Relaxed structures from a DFT study of Hf(NEtMe)4 adsorbed on bare monoclinic HfO2(-111)

They can include metastable forms and reference structures, such as a clean host or a free molecule. Learned potentials proposed many of the starting structures, and made any amorphous part.

A slab (C12H32Hf37N4O72), relaxed in r2SCAN+rVV10 with the first 36 atoms held:
157
Lattice="11.8704 0 0 -4.9449 11.0328 0 0 0 33" pbc="T T F"
O 7.925 3.174 5
O 2.319 6.852 5
O -3.286 10.529 5
O 10.59 0.415 5.448
O 4.985 4.093 5.448
O -0.62 7.771 5.448
O 4.385 0.5 5.553
O -1.22 4.177 5.553
O 5.045 7.855 5.553
O 8.164 0.628 5.949
Hf 9.442 2.306 5.904
O 2.559 4.306 5.949
Hf 3.837 5.984 5.904
O -3.046 7.983 5.949
Hf -1.768 9.662 5.904
O 1.771 1.988 6.135
O 8.036 5.665 6.135
O 2.431 9.343 6.135
Hf 3.791 2.556 6.16
Hf -1.815 6.234 6.16
Hf 4.451 9.911 6.16
Hf 6.25 0.095 6.445
Hf 0.579 0.316 6.425
Hf 0.645 3.773 6.445
Hf 6.844 3.994 6.425
Hf 6.91 7.45 6.445
Hf 1.239 7.671 6.425
O 5.826 2.099 6.943
O 0.221 5.776 6.943
O 6.486 9.454 6.943
O -0.571 2.208 7.154
O 5.695 5.886 7.154
O 0.089 9.564 7.154
O 8.513 3.061 7.492
O 2.908 6.738 7.492
O -2.697 10.416 7.492
O 3.739 2.882 8.134
O -1.865 6.563 8.123
O 4.384 10.257 8.129
O 6.646 0.187 8.504
O 1.029 3.855 8.499
O 7.292 7.518 8.496
O 0.224 0.281 8.729
O 6.496 3.927 8.739
O 0.895 7.624 8.729
Hf 5.497 2.014 9.04
Hf -0.115 5.7 9.026
Hf 6.128 9.396 9.048
O 4.219 0.432 9.193
O -1.395 4.112 9.22
O 4.878 7.776 9.201
Hf -0.291 2.252 9.312
Hf 5.98 5.906 9.259
Hf 0.382 9.603 9.27
Hf 8.539 3.519 9.505
O 4.029 5.339 9.544
Hf 2.938 7.214 9.493
Hf -2.674 10.895 9.48
O 9.639 1.683 9.591
O -1.554 9.033 9.571
Hf 2.77 3.755 9.732
Hf -2.839 7.448 9.712
Hf 8.395 0.069 9.781
O 1.764 1.836 10.048
O 8.04 5.5 10.049
O 2.42 9.195 10.071
O -3.966 9.294 10.217
O 7.22 1.913 10.332
O 1.613 5.587 10.273
O -1.069 6.592 10.618
O 5.142 10.232 10.626
O 4.513 2.88 10.65
O -0.24 2.746 11.329
O 5.962 6.298 11.268
O 0.409 10.099 11.281
O 3.222 7.211 11.594
O -2.372 10.94 11.617
O 8.838 3.538 11.681
O 2.417 3.668 11.833
O -3.195 7.399 11.772
O 8.072 0.014 11.909
Hf 1.396 1.749 12.273
Hf 7.642 5.471 12.304
Hf 2.006 5.667 12.319
Hf 2.075 9.131 12.338
Hf -3.615 9.366 12.286
O 0.185 0.106 12.379
Hf 7.609 1.992 12.398
Hf 4.452 3.218 12.616
O 6.479 3.787 12.65
Hf -1.129 6.973 12.566
O 0.896 7.464 12.618
O 6.308 8.757 12.563
Hf 5.153 10.51 12.716
Hf 5.05 7.134 12.836
O 5.689 1.478 12.867
Hf -1.27 3.609 12.929
O 0.115 5.138 12.882
Hf -0.526 10.829 12.867
O 3.853 5.256 13.239
O -2.34 5.475 13.169
O -1.712 8.957 13.185
O 3.239 1.686 13.325
O 3.9 8.95 13.318
O 9.506 1.604 13.402
O 6.607 6.322 13.755
O 0.986 9.946 13.774
O 0.23 2.361 13.86
H 7.572 9.032 14.396
H -3.75 10.756 14.579
H 7.943 0.323 14.863
H 8.12 3.499 14.861
N 6.069 10.423 14.914
C -4.403 9.974 14.992
N -1.672 3.77 15.184
H 8.579 5.144 15.302
H -1.029 5.772 15.336
Hf 10.804 1.626 15.409
C 8.801 4.089 15.488
H 0.237 4.559 15.505
H 5.481 8.468 15.516
H 4.209 9.688 15.627
H 7.054 1.585 15.739
H 1.667 2.966 15.66
C 7.792 0.766 15.849
C -0.794 4.788 15.783
C 5.27 9.52 15.768
H 2.878 0.84 15.954
H -2.769 9.364 16.225
C -3.835 9.569 16.349
N 9.029 1.231 16.437
H 2.35 11.018 16.438
H 8.533 3.854 16.519
H 3.811 2.203 16.573
C 1.673 2.5 16.646
C 2.909 1.605 16.732
H 7.566 8.66 16.724
N 0.399 1.808 16.838
H 5.496 9.654 16.83
H -3.95 10.365 17.078
C -0.893 4.928 17.297
H 1.764 3.308 17.391
H -1.888 5.244 17.613
H -0.181 5.682 17.641
H 3.009 1.111 17.7
C 8.791 1.688 17.801
H 7.915 2.358 17.824
H -0.654 3.984 17.787
H 9.638 2.296 18.134
C 0.241 1.381 18.218
H 11.226 0.757 18.336
H 7.649 0.002 18.577
H 1.095 0.79 18.573
C 8.55 0.568 18.814
H 4.44 10.898 18.834
H 0.146 2.238 18.904
H 8.426 0.982 19.817

A slab (C12H32Hf37N4O72), relaxed in r2SCAN+rVV10 with the first 36 atoms held:
157
Lattice="11.8704 0 0 -4.9449 11.0328 0 0 0 33" pbc="T T F"
O 7.925 3.174 5
O 2.319 6.852 5
O -3.286 10.529 5
O 10.59 0.415 5.448
O 4.985 4.093 5.448
O -0.62 7.771 5.448
O 4.385 0.5 5.553
O -1.22 4.177 5.553
O 5.045 7.855 5.553
O 8.164 0.628 5.949
Hf 9.442 2.306 5.904
O 2.559 4.306 5.949
Hf 3.837 5.984 5.904
O -3.046 7.983 5.949
Hf -1.768 9.662 5.904
O 1.771 1.988 6.135
O 8.036 5.665 6.135
O 2.431 9.343 6.135
Hf 3.791 2.556 6.16
Hf -1.815 6.234 6.16
Hf 4.451 9.911 6.16
Hf 6.25 0.095 6.445
Hf 0.579 0.316 6.425
Hf 0.645 3.773 6.445
Hf 6.844 3.994 6.425
Hf 6.91 7.45 6.445
Hf 1.239 7.671 6.425
O 5.826 2.099 6.943
O 0.221 5.776 6.943
O 6.486 9.454 6.943
O -0.571 2.208 7.154
O 5.695 5.886 7.154
O 0.089 9.564 7.154
O 8.513 3.061 7.492
O 2.908 6.738 7.492
O -2.697 10.416 7.492
O 3.742 2.884 8.122
O -1.881 6.58 8.132
O 4.397 10.237 8.134
O 6.635 0.178 8.499
O 1.025 3.845 8.495
O 7.306 7.538 8.505
O 0.228 0.248 8.738
O 6.503 3.947 8.73
O 0.884 7.635 8.73
Hf 5.493 2.023 9.026
Hf 6.157 9.37 9.04
Hf -0.14 5.718 9.051
O 4.212 0.435 9.223
O -1.389 4.098 9.195
O 4.88 7.787 9.199
Hf -0.287 2.23 9.258
Hf 5.988 5.925 9.271
Hf 0.371 9.606 9.309
O 9.635 1.661 9.546
Hf 8.544 3.537 9.495
Hf 2.931 7.218 9.48
Hf -2.672 10.873 9.5
O 4.047 5.358 9.563
O -1.568 9.034 9.592
Hf 8.375 0.077 9.736
Hf 2.767 3.772 9.706
Hf -2.811 7.42 9.788
O 1.773 1.822 10.036
O 2.424 9.191 10.048
O 8.024 5.518 10.08
O 1.636 5.615 10.225
O 7.222 1.911 10.276
O -3.99 9.266 10.325
O 4.54 2.928 10.611
O -1.124 6.538 10.638
O 5.171 10.24 10.65
O -0.3 2.635 11.267
O 6.003 6.398 11.286
O 0.422 10.097 11.326
O 8.83 3.533 11.6
O 3.229 7.264 11.619
O -2.378 10.896 11.666
O 2.41 3.716 11.765
O 3.076 11.02 11.843
O -3.133 7.377 11.921
Hf 1.383 1.784 12.284
Hf 7.619 1.995 12.325
Hf 7.676 5.454 12.346
Hf 1.985 5.679 12.285
Hf 2.049 9.096 12.277
O 0.843 7.448 12.383
Hf -3.61 9.353 12.394
Hf 4.476 3.29 12.56
O 0.059 5.08 12.635
Hf 5.106 10.566 12.618
O 0.212 0.101 12.659
O 6.507 3.782 12.653
Hf -1.12 6.832 12.745
O 5.705 1.459 12.811
O 6.33 8.824 12.829
Hf -1.203 3.446 12.857
Hf 5.068 7.146 12.866
Hf -0.607 10.968 12.908
O 9.471 1.579 13.239
O 3.263 1.792 13.158
O 3.878 5.276 13.191
O 9.498 5.277 13.316
O 3.89 9.036 13.346
O -1.714 9.013 13.412
O 0.364 2.614 13.742
O 6.586 6.277 13.78
O 0.869 9.683 13.855
H 1.338 5.409 14.648
H 1.795 7.152 14.619
H 6.815 0.561 14.828
H -3.621 9.198 14.776
N -0.28 6.798 14.902
H 1.964 0.087 15.03
C 1.119 6.415 15.063
N 4.086 0.216 15.208
H 4.74 2.209 15.243
H -1.69 4.074 15.235
H 2.563 1.693 15.399
Hf -0.484 9.058 15.416
H 7.9 7.648 15.521
C 2.727 0.63 15.594
C 6.479 1.042 15.745
H 0.024 4.123 15.702
C -3.67 8.686 15.747
H 2.607 8.905 15.7
C 4.972 1.26 15.765
H -2.111 6.326 15.818
H 6.976 2.01 15.851
C -0.965 4.519 15.925
C -1.065 6.045 15.919
H 6.157 9.325 15.918
H 1.401 6.345 16.12
N -2.34 8.733 16.335
C 7.069 9.356 16.522
H 6.802 0.411 16.568
H 2.544 0.43 16.656
H 4.669 1.44 16.808
C 2.337 8.91 16.759
H -4.574 10.399 16.75
H -1.252 4.149 16.912
H -0.735 6.387 16.911
N 0.906 9.111 16.931
H 2.7 7.976 17.209
H 2.906 9.727 17.227
H 6.854 8.837 17.457
C -2.409 8.256 17.709
H -2.977 7.314 17.78
H -1.416 8.054 18.105
C 0.598 9.621 18.259
H -0.455 9.921 18.295
H -2.892 8.976 18.385
H 1.177 10.544 18.437
H 0.365 7.699 19.248
C 0.893 8.645 19.395
H 1.96 8.423 19.453
H 0.588 9.065 20.355

The free adsorbate (C12H32HfN4), relaxed in r2SCAN+rVV10:
49
C12H32HfN4
Hf -0.155 0.048 -0.104
C 1.843 -3.094 -1.464
C 0.976 -1.937 -1.953
N -0.216 -1.689 -1.158
C -1.207 -2.739 -1.235
H 2.156 -2.921 -0.433
H 1.304 -4.041 -1.504
H 2.737 -3.195 -2.084
H 0.695 -2.108 -3.006
H 1.59 -1.022 -1.956
H -2.111 -2.438 -0.702
H -1.485 -2.952 -2.278
H -0.867 -3.684 -0.789
C 3.892 0.614 0.418
C 2.601 1.1 1.074
N 1.523 0.131 1.047
C 1.719 -0.986 1.953
H 3.711 0.358 -0.628
H 4.29 -0.269 0.919
H 4.66 1.389 0.454
H 2.812 1.394 2.115
H 2.264 2.005 0.557
H 2.616 -1.579 1.727
H 0.866 -1.675 1.901
H 1.799 -0.65 2.998
C -1.56 3.651 -1.05
C -0.256 2.91 -0.766
N -0.14 1.609 -1.408
C -0.061 1.67 -2.85
H -2.415 3.043 -0.749
H -1.663 3.884 -2.111
H -1.595 4.593 -0.5
H 0.597 3.547 -1.054
H -0.168 2.77 0.323
H 0.13 0.674 -3.256
H 0.755 2.33 -3.18
H -0.985 2.037 -3.316
C -2.485 -1.12 3.17
C -1.845 0.129 2.568
N -1.783 0.125 1.119
C -3.078 0.257 0.478
H -3.526 -1.228 2.863
H -2.465 -1.075 4.261
H -1.944 -2.014 2.853
H -0.826 0.229 2.954
H -2.398 1.018 2.915
H -3.613 1.156 0.822
H -3.734 -0.605 0.653
H -2.958 0.348 -0.608
